Relaxed point defects in Sb2AsS2 (C2/m)

Each is one defect in a periodic cell, named by the atoms that it adds and removes. Nearby atoms may have rearranged, and its site needn't be the most stable one. Unless it was free, the lattice is the bulk crystal's, which may come from another functional.

One interstitial Ni atom (As10NiS20Sb20, charge +2, atomic moments summing to 1.6 μB), loosely relaxed in r2SCAN+rVV10:
51
Lattice="10.8852 0 -0.1349 5.4426 -9.8759 -0.0675 -5.3481 0 -11.3475" pbc="T T T"
S 9.44 -7.901 -10.689
S -1.456 -3.959 -10.559
S 4.03 -6.041 -10.496
S 4.027 -1.885 -10.548
S -1.448 -0.004 -10.547
Sb 7.017 -7.911 -10.352
Sb 6.982 -3.966 -10.382
Sb 1.571 -9.872 -10.296
Sb 1.582 -1.951 -10.265
Sb 1.588 -5.943 -10.247
Ni 4.255 -3.957 -9.739
S 2.197 -3.938 -8.572
S 7.26 -9.853 -8.49
S 7.284 -5.909 -8.528
S 7.288 -1.994 -8.536
S 1.793 -7.908 -8.412
Sb 9.665 -9.873 -7.799
Sb 4.203 -7.909 -7.76
Sb 9.681 -5.928 -7.805
Sb -1.211 -1.984 -7.68
Sb 4.712 -3.957 -7.232
As 9.418 -7.892 -5.975
As 9.399 -3.952 -6.005
As -1.471 -0.012 -5.856
As 3.988 -6.066 -5.784
As 3.991 -1.849 -5.773
As 6.994 -7.887 -5.699
As 7.004 0 -5.704
As 1.562 -5.88 -5.645
As 7.016 -3.947 -5.566
As 1.571 -1.992 -5.633
Sb 12.104 -7.885 -3.993
Sb 6.665 -9.87 -3.906
Sb 6.669 -5.989 -3.81
Sb 1.29 -3.937 -3.789
Sb 6.668 -1.906 -3.82
S 9.089 -5.937 -3.166
S 9.082 -1.974 -3.166
S 3.624 -7.889 -3.062
S 3.664 -3.959 -3.034
S 3.615 -0.017 -3.047
Sb 14.778 -9.757 -1.432
Sb 9.334 -8.012 -1.354
Sb 9.298 -3.935 -1.443
Sb 3.884 -2.03 -1.157
Sb 3.892 -5.886 -1.146
S 12.345 -5.88 -0.985
S 6.92 -3.943 -0.957
S 6.934 -7.871 -0.934
S 6.927 -0.02 -0.932
S 1.449 -2.017 -0.845

One interstitial Ni atom (As10NiS20Sb20, charge +4), loosely relaxed in r2SCAN+rVV10:
51
Lattice="10.8852 0 -0.1349 5.4426 -9.8759 -0.0675 -5.3481 0 -11.3475" pbc="T T T"
S 9.445 -7.901 -10.706
Sb 1.614 -5.975 -10.553
S 4.023 -5.945 -10.604
S -1.436 -3.967 -10.554
S 4.021 -1.988 -10.583
S -1.457 -0.027 -10.513
Sb 7.026 -7.879 -10.368
Sb 7.021 -4.03 -10.369
Sb 1.603 -1.862 -10.316
Sb -3.876 -0.177 -10.292
S 7.254 -5.951 -8.555
S 7.271 -9.85 -8.516
S 7.227 -2.016 -8.53
S 1.899 -7.92 -8.325
S 1.868 -3.849 -8.258
Ni 1.288 -5.886 -7.891
Sb 9.625 -5.96 -7.717
Sb -1.261 -1.969 -7.706
Sb 4.223 -0.023 -7.733
Sb 4.32 -7.917 -7.599
Sb 4.31 -3.92 -7.563
As 9.4 -3.922 -6.002
As 9.43 -7.937 -5.95
As 4.115 -5.92 -5.779
As 3.999 -1.91 -5.805
As -1.447 -0.056 -5.784
As 7.015 -3.936 -5.651
As 7.026 -0.012 -5.699
As 7.03 -7.856 -5.629
As 1.712 -5.9 -5.572
As 1.585 -1.883 -5.622
Sb 12.16 -7.922 -3.954
Sb 6.736 -1.939 -3.857
Sb 6.766 -9.812 -3.808
Sb 6.791 -5.885 -3.819
Sb 1.226 -3.839 -3.843
S 9.151 -9.862 -3.088
S 3.654 -7.943 -3.061
S 9.178 -5.923 -3.099
S 3.588 -3.923 -3.06
S 9.11 -2.015 -3.091
Sb 9.395 -7.897 -1.264
Sb 9.359 -0.036 -1.273
Sb 3.868 -5.971 -1.222
Sb 9.392 -3.977 -1.245
Sb 3.894 -2.011 -1.181
S 6.928 -7.873 -1.007
S 12.335 -5.94 -1.038
S 6.913 -0.061 -0.969
S 6.938 -3.989 -0.922
S 1.451 -1.964 -0.881

One interstitial Ni atom (As10NiS20Sb20), loosely relaxed in r2SCAN+rVV10:
51
Lattice="10.8852 0 -0.1349 5.4426 -9.8759 -0.0675 -5.3481 0 -11.3475" pbc="T T T"
S 9.445 -7.883 -10.668
S 3.948 -5.945 -10.632
S 4.024 -1.998 -10.586
S -1.421 -0.004 -10.554
S -1.434 -3.987 -10.534
Sb 1.521 -6.004 -10.401
Sb 7.023 -7.903 -10.316
Sb 7.026 -4.03 -10.315
Sb 1.604 -1.964 -10.331
Sb -3.84 -0.112 -10.33
S 7.315 -9.85 -8.506
S 7.195 -5.934 -8.513
S 7.296 -1.989 -8.532
S 1.862 -7.947 -8.355
S 1.835 -3.805 -8.268
Ni 1.335 -5.877 -7.903
Sb 9.716 -9.86 -7.774
Sb 9.697 -5.907 -7.77
Sb 4.276 -7.913 -7.667
Sb 4.27 -3.914 -7.658
Sb -1.193 -1.971 -7.645
As 9.442 -7.879 -5.952
As 9.418 -3.939 -5.95
As 3.996 -1.935 -5.857
As 4.071 -5.918 -5.831
As -1.462 -0.02 -5.795
As 7.002 -0.023 -5.679
As 7.027 -7.887 -5.632
As 1.654 -5.912 -5.561
As 7.008 -3.943 -5.643
As 1.574 -1.924 -5.617
Sb 12.132 -7.928 -3.942
Sb 6.74 -9.865 -3.823
Sb 6.721 -5.916 -3.816
Sb 1.26 -3.894 -3.805
Sb 6.731 -1.973 -3.823
S 9.13 -5.922 -3.108
S 9.134 -1.971 -3.116
S 3.712 -0.033 -3.066
S 3.64 -7.937 -3.034
S 3.652 -3.932 -3.038
Sb 14.797 -9.868 -1.361
Sb 9.373 -7.912 -1.295
Sb 9.365 -3.962 -1.24
Sb 3.941 -1.984 -1.221
S 6.949 -8.001 -1.085
Sb 3.898 -5.928 -1.149
S 12.36 -5.922 -1.006
S 6.94 -3.894 -0.973
S 1.507 -1.951 -0.882
S 6.939 -0.035 -0.938

One interstitial Ni atom (As10NiS20Sb20, charge +1, atomic moments summing to 0.8 μB), loosely relaxed in r2SCAN+rVV10:
51
Lattice="10.8852 0 -0.1349 5.4426 -9.8759 -0.0675 -5.3481 0 -11.3475" pbc="T T T"
S 9.447 -7.878 -10.683
S 4.014 -5.941 -10.631
S 4.014 -2.004 -10.577
Sb 1.596 -6.033 -10.486
S -1.434 -3.993 -10.549
S -1.429 -0.003 -10.541
Sb 7.029 -7.905 -10.332
Sb 7.028 -4.03 -10.34
Sb 1.598 -1.931 -10.313
Sb -3.843 -0.158 -10.309
S 7.315 -9.845 -8.508
S 7.213 -5.932 -8.52
S 7.288 -2.001 -8.527
S 1.916 -7.905 -8.388
S 1.871 -3.823 -8.267
Ni 1.267 -5.867 -7.864
Sb 9.721 -9.857 -7.787
Sb 9.645 -5.915 -7.741
Sb -1.195 -1.964 -7.665
Sb 4.325 -7.909 -7.636
Sb 4.301 -3.909 -7.633
As 9.412 -3.925 -5.963
As 9.43 -7.894 -5.949
As 4.102 -5.913 -5.813
As 4.003 -1.914 -5.846
As -1.462 -0.033 -5.787
As 7 -0.02 -5.69
As 7.017 -7.886 -5.637
As 1.687 -5.914 -5.551
As 7.006 -3.943 -5.649
As 1.576 -1.92 -5.641
Sb 12.13 -7.934 -3.942
Sb 6.722 -9.861 -3.831
Sb 6.724 -5.915 -3.823
Sb 1.241 -3.877 -3.822
Sb 6.696 -1.968 -3.842
S 9.133 -5.923 -3.104
S 9.096 -1.986 -3.105
S 3.633 -7.951 -3.039
S 3.625 -3.925 -3.048
S 3.687 -0.009 -3.038
Sb 9.396 -7.904 -1.284
Sb 9.345 -0.016 -1.296
Sb 3.878 -5.936 -1.174
Sb 9.375 -3.961 -1.247
Sb 3.927 -1.993 -1.218
S 6.945 -7.932 -1.028
S 12.344 -5.924 -1.019
S 6.94 -3.957 -0.929
S 1.488 -1.952 -0.881
S 6.925 -0.037 -0.934

One interstitial Ni atom (As10NiS20Sb20, charge +3, atomic moments summing to 1 μB), loosely relaxed in r2SCAN+rVV10:
51
Lattice="10.8852 0 -0.1349 5.4426 -9.8759 -0.0675 -5.3481 0 -11.3475" pbc="T T T"
S 9.465 -7.901 -10.693
Sb 1.613 -5.986 -10.583
S 4.027 -5.932 -10.625
S -1.421 -3.967 -10.552
S 4.014 -1.988 -10.585
S -1.433 -0.014 -10.533
Sb 7.049 -7.902 -10.368
Sb 7.044 -4.028 -10.372
Sb 1.594 -1.892 -10.298
Sb -3.852 -0.169 -10.279
S 7.29 -9.857 -8.513
S 7.322 -5.932 -8.542
S 7.265 -2.005 -8.528
S 1.875 -7.961 -8.386
S 1.871 -3.821 -8.304
Ni 1.244 -5.891 -7.895
Sb -1.229 -1.967 -7.672
Sb 4.247 -0.015 -7.722
Sb 4.256 -7.931 -7.638
Sb 9.629 -5.95 -7.612
Sb 4.275 -3.918 -7.604
As 9.401 -7.956 -5.912
As 9.404 -3.903 -5.945
As 4.042 -5.93 -5.818
As 4 -1.921 -5.825
As -1.46 -0.044 -5.786
As 7.005 -3.934 -5.653
As 7.011 -0.007 -5.7
As 6.997 -7.886 -5.641
As 1.585 -1.897 -5.616
As 1.65 -5.907 -5.546
Sb 12.138 -7.935 -3.943
Sb 6.717 -1.945 -3.863
Sb 6.751 -9.849 -3.824
Sb 6.764 -5.897 -3.839
Sb 1.259 -3.862 -3.821
S 9.136 -9.861 -3.093
S 9.148 -5.917 -3.1
S 9.089 -1.991 -3.083
S 3.631 -7.932 -3.048
S 3.629 -3.931 -3.04
Sb 9.411 -7.913 -1.285
Sb 9.393 -3.952 -1.261
Sb 9.361 -0.013 -1.272
Sb 3.886 -5.952 -1.221
Sb 3.941 -2.006 -1.188
S 6.949 -7.868 -1.009
S 12.354 -5.926 -1.024
S 6.944 -3.982 -0.957
S 1.494 -1.954 -0.876
S 6.929 -0.032 -0.932
